Relaxed structures: I41/amd ScPO4(100) on I-42d CuInSe2(101)

2 cells of ScPO4(100) on 2 of CuInSe2(101), with [001] along [010]; the film is strained by −0.2% and −1.1% in the plane and +0.5% along its normal. The learned potential PET-MAD placed the film on the substrate, for up to three pairs of terminations. DFT then relaxed up to 6 Å on each side of the interface, with the rest of the substrate held and the rest of the film rigid, and the same atoms of each slab alone.

The interface (20 Cu, 20 In, 96 O, 24 P, 24 Sc and 40 Se atoms), relaxed in r2SCAN+rVV10:
224
Lattice="5.7861 0 0 0 12.9748 0 0 0 60.48" pbc="T T F"
Se 1.385 5.8 7.375
Se 4.278 12.288 7.375
Se 4.601 3.359 8.543
Se 1.708 9.846 8.543
In 3.33 1.174 8.751
In 0.437 7.661 8.751
In 2.916 5.156 9.317
In 0.023 11.643 9.317
Se 1.32 0.78 10.278
Se 4.214 7.267 10.278
Cu 5.642 2.715 10.6
Cu 2.749 9.202 10.6
Se 1.292 4.567 11.313
Se 4.185 11.055 11.313
Cu 2.911 0.029 11.942
Cu 0.018 6.517 11.942
Se 4.328 1.921 12.469
Se 1.435 8.408 12.469
In 2.893 3.944 13.264
In 0 10.431 13.264
Se 4.514 5.888 13.911
Se 1.621 12.376 13.911
In 0 1.345 14.558
In 2.893 7.833 14.558
Se 1.446 3.368 15.362
Se 4.34 9.855 15.362
Cu 0 5.234 15.853
Cu 2.893 11.721 15.853
Se 4.165 0.691 16.5
Se 1.272 7.178 16.5
Cu 2.893 2.635 17.148
Cu 0 9.123 17.148
Se 4.34 4.502 17.639
Se 1.446 10.989 17.639
In 0 0.037 18.443
In 2.893 6.524 18.443
Se 1.621 1.981 19.09
Se 4.514 8.469 19.09
In 0 3.926 19.737
In 2.893 10.413 19.737
Se 1.446 5.948 20.541
Se 4.34 12.435 20.541
Cu 2.893 1.327 21.032
Cu 0 7.814 21.032
Se 4.165 3.271 21.679
Se 1.272 9.759 21.679
Cu 2.893 5.216 22.327
Cu 0 11.703 22.327
Se 1.446 0.595 22.818
Se 4.34 7.082 22.818
In 0 2.617 23.621
In 2.893 9.104 23.621
Se 1.621 4.561 24.269
Se 4.514 11.049 24.269
In 2.893 0.018 24.916
In 0 6.506 24.916
Se 4.34 2.041 25.72
Se 1.446 8.528 25.72
Cu 2.893 3.907 26.211
Cu 0 10.395 26.211
Se 4.165 5.851 26.858
Se 1.272 12.339 26.858
Cu 0.007 1.303 27.484
Cu 2.9 7.804 27.501
Se 1.466 3.154 27.994
Se 4.317 9.678 27.984
In 0.001 5.154 28.777
In 2.842 11.654 28.85
Se 4.506 0.658 29.412
Se 1.511 7.178 29.369
In 2.894 2.597 30.107
In 5.629 9.08 30.184
Se 4.387 4.595 30.911
Cu 3.203 6.676 30.87
Se 1.19 11.28 30.885
Cu 0.28 0.709 31.146
Cu 2.737 9.834 31.634
Cu 0.034 3.245 32.172
Se 4.23 8.271 32.176
Se 1.881 1.88 32.33
O 5.304 3.519 34.248
O 0.107 0.288 34.263
O 0.168 6.759 34.285
O 5.306 10.093 34.284
O 1.561 4.692 35.334
O 3.864 5.618 35.317
P 4.875 0.299 35.379
O 3.866 1.478 35.382
P 0.527 3.543 35.393
P 4.905 6.771 35.374
O 3.894 7.946 35.394
O 1.561 8.867 35.353
P 0.547 10.043 35.385
O 1.579 11.195 35.377
O 3.841 12.122 35.354
Sc 1.908 0.296 35.481
O 1.52 2.368 35.466
Sc 3.47 3.537 35.511
Sc 1.925 6.793 35.508
Sc 3.524 10.031 35.492
O 5.784 0.28 36.644
O 5.375 3.596 36.628
O 0.013 6.751 36.653
O 5.426 10.028 36.655
O 2.442 0.295 37.544
O 2.453 6.774 37.547
O 2.974 10.026 37.545
O 2.966 3.558 37.55
Sc 0.517 0.293 38.728
P 3.419 0.298 38.731
O 4.395 1.483 38.727
O 1.01 2.362 38.722
P 1.988 3.544 38.737
Sc 4.891 3.544 38.741
O 1.011 4.725 38.739
O 4.4 5.6 38.746
Sc 0.519 6.786 38.736
P 3.425 6.784 38.738
O 4.401 7.966 38.734
O 1.02 8.842 38.732
P 1.995 10.027 38.732
Sc 4.898 10.03 38.733
O 1.017 11.21 38.735
O 4.398 12.091 38.736
O 2.462 0.298 39.925
O 2.951 3.541 39.925
O 2.462 6.785 39.925
O 2.951 10.028 39.925
O 0.058 0.295 40.842
O 5.355 3.543 40.842
O 0.058 6.783 40.842
O 5.355 10.031 40.842
Sc 1.986 0.298 42.032
P 4.881 0.298 42.032
O 3.908 1.482 42.032
O 1.506 2.358 42.032
P 0.531 3.541 42.032
Sc 3.426 3.542 42.032
O 1.506 4.725 42.032
O 3.905 5.603 42.033
Sc 1.986 6.785 42.032
P 4.881 6.785 42.032
O 3.908 7.969 42.032
O 1.506 8.845 42.032
P 0.531 10.029 42.032
Sc 3.426 10.029 42.032
O 1.506 11.212 42.032
O 3.905 12.09 42.033
O 0.058 0.297 43.223
O 5.355 3.542 43.223
O 0.058 6.785 43.223
O 5.355 10.029 43.223
O 2.462 0.3 44.14
O 2.951 3.539 44.14
O 2.462 6.787 44.14
O 2.951 10.026 44.14
Sc 0.533 0.298 45.33
P 3.424 0.298 45.33
O 4.399 1.481 45.33
O 1.012 2.359 45.331
P 1.988 3.541 45.33
Sc 4.879 3.542 45.33
O 1.015 4.725 45.33
O 4.399 5.601 45.33
Sc 0.533 6.785 45.33
P 3.424 6.785 45.33
O 4.399 7.969 45.33
O 1.012 8.846 45.331
P 1.988 10.029 45.33
Sc 4.879 10.029 45.33
O 1.015 11.213 45.33
O 4.399 12.089 45.33
O 2.462 0.298 46.521
O 2.951 3.541 46.521
O 2.462 6.785 46.521
O 2.951 10.028 46.521
O 0.058 0.295 47.438
O 5.355 3.543 47.438
O 0.058 6.783 47.438
O 5.355 10.031 47.438
Sc 2.008 0.299 48.638
P 4.884 0.297 48.625
O 3.91 1.48 48.624
O 1.503 2.359 48.625
P 0.528 3.542 48.626
Sc 3.407 3.542 48.638
O 1.503 4.724 48.629
O 3.908 5.603 48.628
Sc 2.008 6.786 48.638
P 4.884 6.784 48.625
O 3.91 7.967 48.624
O 1.503 8.846 48.625
P 0.528 10.029 48.626
Sc 3.407 10.03 48.638
O 1.503 11.211 48.629
O 3.908 12.09 48.628
O 0.071 0.299 49.815
O 5.34 3.539 49.815
O 0.071 6.786 49.815
O 5.34 10.027 49.815
O 2.524 0.299 50.721
O 2.888 3.539 50.721
O 2.524 6.787 50.721
O 2.888 10.026 50.721
Sc 0.62 0.298 51.844
Sc 4.792 3.541 51.846
Sc 0.62 6.785 51.844
Sc 4.792 10.028 51.846
P 3.418 0.298 52.007
O 4.446 1.46 52.023
O 0.965 2.379 52.025
P 1.994 3.54 52.005
O 0.967 4.703 52.019
O 4.446 5.623 52.02
P 3.418 6.785 52.007
O 4.446 7.947 52.023
O 0.965 8.867 52.025
P 1.994 10.028 52.005
O 0.967 11.191 52.019
O 4.446 12.11 52.02
O 2.376 0.296 53.097
O 3.036 3.542 53.096
O 2.376 6.784 53.097
O 3.036 10.029 53.096

The strained slab of I41/amd ScPO4(100) alone (96 O, 24 P and 24 Sc atoms), relaxed in r2SCAN+rVV10:
144
Lattice="5.7861 0 0 0 12.9748 0 0 0 32" pbc="T T F"
O 0.139 0.294 6.582
O 5.271 3.537 6.581
O 0.139 6.782 6.582
O 5.271 10.024 6.582
P 4.886 0.294 7.676
O 3.858 1.456 7.662
O 1.553 2.376 7.663
P 0.524 3.538 7.676
O 1.553 4.699 7.662
O 3.857 5.62 7.662
P 4.886 6.781 7.676
O 3.858 7.943 7.662
O 1.553 8.863 7.663
P 0.524 10.025 7.676
O 1.553 11.187 7.662
O 3.857 12.107 7.662
Sc 1.902 0.294 7.826
Sc 3.508 3.538 7.826
Sc 1.902 6.781 7.826
Sc 3.508 10.025 7.826
O 5.78 0.293 8.959
O 5.416 3.538 8.959
O 5.781 6.781 8.959
O 5.416 10.025 8.959
O 2.443 0.294 9.865
O 2.967 3.538 9.865
O 2.443 6.781 9.865
O 2.967 10.025 9.865
Sc 0.514 0.294 11.048
Sc 4.897 3.538 11.048
Sc 0.514 6.781 11.048
Sc 4.897 10.025 11.048
P 3.42 0.294 11.053
O 4.397 1.478 11.053
O 1.013 2.354 11.053
P 1.99 3.538 11.053
O 1.014 4.721 11.052
O 4.397 5.598 11.052
P 3.42 6.782 11.053
O 4.397 7.965 11.053
O 1.013 8.841 11.053
P 1.99 10.025 11.054
O 1.014 11.209 11.052
O 4.396 12.085 11.052
O 2.461 0.295 12.243
O 2.95 3.537 12.243
O 2.461 6.782 12.243
O 2.95 10.024 12.243
O 0.057 0.292 13.16
O 5.354 3.54 13.16
O 0.057 6.779 13.16
O 5.354 10.027 13.16
Sc 1.985 0.294 14.351
P 4.881 0.294 14.351
O 3.907 1.478 14.351
O 1.505 2.354 14.351
P 0.53 3.538 14.351
Sc 3.426 3.538 14.351
O 1.505 4.721 14.351
O 3.904 5.599 14.351
Sc 1.985 6.782 14.351
P 4.881 6.782 14.351
O 3.907 7.966 14.351
O 1.505 8.841 14.351
P 0.53 10.025 14.351
Sc 3.426 10.025 14.351
O 1.505 11.209 14.351
O 3.904 12.086 14.351
O 0.057 0.294 15.541
O 5.354 3.538 15.541
O 0.057 6.781 15.541
O 5.354 10.026 15.541
O 2.461 0.296 16.458
O 2.95 3.535 16.458
O 2.461 6.784 16.458
O 2.95 10.023 16.458
Sc 0.533 0.294 17.649
P 3.423 0.294 17.649
O 4.398 1.478 17.649
O 1.011 2.355 17.649
P 1.988 3.538 17.649
Sc 4.878 3.538 17.649
O 1.014 4.722 17.648
O 4.398 5.598 17.649
Sc 0.533 6.782 17.649
P 3.423 6.782 17.649
O 4.398 7.965 17.649
O 1.011 8.843 17.649
P 1.988 10.025 17.649
Sc 4.878 10.025 17.649
O 1.014 11.209 17.648
O 4.398 12.085 17.649
O 2.461 0.295 18.839
O 2.95 3.537 18.839
O 2.461 6.782 18.839
O 2.95 10.024 18.839
O 0.057 0.292 19.756
O 5.354 3.54 19.756
O 0.057 6.779 19.756
O 5.354 10.027 19.756
P 4.883 0.293 20.944
O 3.909 1.476 20.942
O 1.502 2.355 20.943
P 0.527 3.538 20.945
O 1.502 4.721 20.947
O 3.907 5.599 20.947
P 4.883 6.781 20.944
O 3.909 7.964 20.942
O 1.502 8.843 20.943
P 0.527 10.025 20.945
O 1.502 11.208 20.947
O 3.907 12.087 20.947
Sc 2.007 0.295 20.957
Sc 3.406 3.539 20.956
Sc 2.007 6.783 20.957
Sc 3.406 10.026 20.956
O 0.07 0.295 22.133
O 5.34 3.536 22.133
O 0.07 6.783 22.133
O 5.34 10.023 22.133
O 2.523 0.296 23.04
O 2.887 3.535 23.039
O 2.523 6.783 23.04
O 2.887 10.023 23.039
Sc 0.619 0.294 24.162
Sc 4.791 3.537 24.165
Sc 0.619 6.782 24.162
Sc 4.791 10.024 24.165
P 3.417 0.294 24.325
O 4.445 1.456 24.341
O 0.964 2.376 24.343
P 1.993 3.537 24.324
O 0.967 4.7 24.338
O 4.445 5.619 24.338
P 3.417 6.781 24.325
O 4.445 7.944 24.341
O 0.964 8.863 24.343
P 1.993 10.024 24.324
O 0.967 11.187 24.338
O 4.445 12.107 24.338
O 2.376 0.292 25.416
O 3.035 3.538 25.414
O 2.376 6.78 25.416
O 3.035 10.026 25.414

The interface (20 Cu, 20 In, 96 O, 24 P, 24 Sc and 40 Se atoms), relaxed in r2SCAN+rVV10:
224
Lattice="5.7861 0 0 0 12.9748 0 0 0 60.48" pbc="T T F"
Se 1.609 2.059 7.491
Se 4.502 8.546 7.491
Cu 0.001 0.68 8.264
Cu 2.894 7.167 8.264
Cu 0.295 3.376 8.859
Cu 3.188 9.863 8.859
Se 1.304 5.729 9.038
Se 4.197 12.217 9.038
In 2.775 1.387 9.682
In 5.669 7.874 9.682
Se 4.431 3.284 10.497
Se 1.538 9.772 10.497
In 2.871 5.309 11.086
In 5.764 11.796 11.086
Se 1.455 0.802 11.888
Se 4.348 7.289 11.888
Cu 0 2.654 12.381
Cu 2.893 9.141 12.381
Se 1.272 4.598 13.028
Se 4.165 11.085 13.028
Cu 2.893 0.055 13.675
Cu 0 6.542 13.675
Se 4.34 1.922 14.166
Se 1.446 8.409 14.166
In 2.893 3.944 14.97
In 0 10.431 14.97
Se 4.514 5.888 15.617
Se 1.621 12.376 15.617
In 0 1.345 16.265
In 2.893 7.833 16.265
Se 1.446 3.368 17.068
Se 4.34 9.855 17.068
Cu 0 5.234 17.559
Cu 2.893 11.721 17.559
Se 4.165 0.691 18.207
Se 1.272 7.178 18.207
Cu 2.893 2.635 18.854
Cu 0 9.123 18.854
Se 4.34 4.502 19.345
Se 1.446 10.989 19.345
In 0 0.037 20.149
In 2.893 6.524 20.149
Se 1.621 1.981 20.796
Se 4.514 8.469 20.796
In 0 3.926 21.444
In 2.893 10.413 21.444
Se 1.446 5.948 22.247
Se 4.34 12.435 22.247
Cu 2.893 1.327 22.738
Cu 0 7.814 22.738
Se 4.165 3.271 23.386
Se 1.272 9.759 23.386
Cu 2.893 5.216 24.033
Cu 0 11.703 24.033
Se 1.446 0.595 24.524
Se 4.34 7.082 24.524
In 0 2.617 25.328
In 2.893 9.104 25.328
Se 1.621 4.561 25.975
Se 4.514 11.049 25.975
In 2.893 0.018 26.622
In 0 6.506 26.622
Se 4.272 2.063 27.389
Se 1.486 8.507 27.455
Cu 0.006 10.351 27.92
Cu 2.863 3.967 27.986
Se 4.171 5.912 28.566
Se 1.263 12.334 28.569
Cu 5.581 1.209 29.236
Cu 2.8 7.767 29.382
Se 1.134 3.214 29.514
Se 4.406 9.609 29.759
In 2.988 11.693 30.416
In 5.78 5.368 30.622
In 3.308 2.695 30.73
Se 4.558 0.573 31.291
Se 1.595 7.223 31.401
In 0.127 9.313 31.892
Se 3.783 4.721 32.079
Se 2.066 10.845 32.664
O 5.09 9.127 34.032
O 4.971 2.565 34.132
O 5.54 12.261 34.146
O 5.646 5.851 34.16
O 3.521 0.485 35.212
O 1.26 1.426 35.165
P 0.229 2.579 35.22
O 1.252 3.751 35.206
O 3.564 7.008 35.152
O 1.266 7.927 35.179
O 3.589 4.677 35.314
P 4.596 5.85 35.251
P 0.231 9.068 35.261
Sc 3.136 9.094 35.346
Sc 1.587 12.314 35.29
P 4.557 12.313 35.286
Sc 3.211 2.583 35.361
Sc 1.63 5.823 35.355
O 1.192 10.245 35.444
O 3.581 11.119 35.386
O 5.028 8.963 36.437
O 5.126 2.57 36.504
O 5.499 5.891 36.521
O 5.494 12.402 36.523
O 2.656 2.578 37.401
O 2.143 5.858 37.404
O 2.662 9.035 37.408
O 2.128 12.345 37.402
O 4.088 0.529 38.607
O 0.698 1.413 38.606
P 1.681 2.59 38.591
Sc 4.587 2.583 38.587
O 0.709 3.778 38.582
O 4.085 4.649 38.586
Sc 0.209 5.833 38.593
P 3.113 5.835 38.595
O 4.092 7.016 38.615
O 0.691 7.895 38.596
P 1.676 9.07 38.589
Sc 4.573 9.074 38.592
O 0.697 10.251 38.559
O 4.08 11.135 38.574
Sc 0.213 12.329 38.582
P 3.104 12.324 38.584
O 2.637 2.589 39.782
O 2.148 5.834 39.782
O 2.637 9.076 39.782
O 2.148 12.321 39.782
O 5.041 2.592 40.699
O 5.53 5.831 40.699
O 5.041 9.079 40.699
O 5.53 12.318 40.699
O 3.594 0.53 41.889
O 1.192 1.406 41.889
P 0.218 2.59 41.889
Sc 3.113 2.59 41.889
O 1.192 3.773 41.889
O 3.592 4.651 41.89
Sc 1.673 5.833 41.889
P 4.568 5.833 41.889
O 3.594 7.017 41.889
O 1.192 7.893 41.889
P 0.218 9.077 41.889
Sc 3.113 9.077 41.889
O 1.192 10.261 41.889
O 3.592 11.138 41.89
Sc 1.673 12.321 41.889
P 4.568 12.321 41.889
O 5.041 2.59 43.08
O 5.53 5.833 43.08
O 5.041 9.077 43.08
O 5.53 12.32 43.08
O 2.637 2.587 43.997
O 2.148 5.835 43.997
O 2.637 9.075 43.997
O 2.148 12.323 43.997
O 4.085 0.529 45.187
O 0.698 1.407 45.188
P 1.675 2.59 45.187
Sc 4.566 2.59 45.187
O 0.701 3.774 45.187
O 4.085 4.649 45.187
Sc 0.22 5.833 45.187
P 3.111 5.833 45.187
O 4.085 7.017 45.187
O 0.698 7.895 45.188
P 1.675 9.077 45.187
Sc 4.566 9.077 45.187
O 0.701 10.261 45.187
O 4.085 11.137 45.187
Sc 0.22 12.321 45.187
P 3.111 12.321 45.187
O 2.637 2.589 46.378
O 2.148 5.834 46.378
O 2.637 9.076 46.378
O 2.148 12.321 46.378
O 5.041 2.592 47.295
O 5.53 5.831 47.294
O 5.041 9.079 47.295
O 5.53 12.318 47.294
O 3.596 0.528 48.481
O 1.189 1.407 48.482
P 0.214 2.59 48.483
Sc 3.094 2.591 48.495
O 1.189 3.772 48.486
O 3.595 4.651 48.485
Sc 1.694 5.835 48.495
P 4.571 5.832 48.482
O 3.596 7.015 48.481
O 1.189 7.894 48.482
P 0.214 9.077 48.483
Sc 3.094 9.078 48.495
O 1.189 10.26 48.486
O 3.595 11.138 48.485
Sc 1.694 12.322 48.495
P 4.571 12.32 48.482
O 5.027 2.587 49.672
O 5.543 5.834 49.672
O 5.027 9.075 49.672
O 5.543 12.322 49.672
O 2.574 2.587 50.578
O 2.21 5.835 50.578
O 2.574 9.074 50.578
O 2.21 12.322 50.578
Sc 4.479 2.589 51.703
Sc 0.306 5.833 51.701
Sc 4.479 9.076 51.703
Sc 0.306 12.321 51.701
O 4.132 0.508 51.88
O 0.652 1.427 51.882
P 1.68 2.589 51.862
O 0.654 3.751 51.876
O 4.132 4.671 51.877
P 3.104 5.833 51.864
O 4.132 6.995 51.88
O 0.652 7.915 51.882
P 1.68 9.076 51.862
O 0.654 10.239 51.876
O 4.132 11.158 51.877
P 3.104 12.321 51.864
O 2.722 2.59 52.953
O 2.063 5.832 52.954
O 2.722 9.077 52.953
O 2.063 12.319 52.954
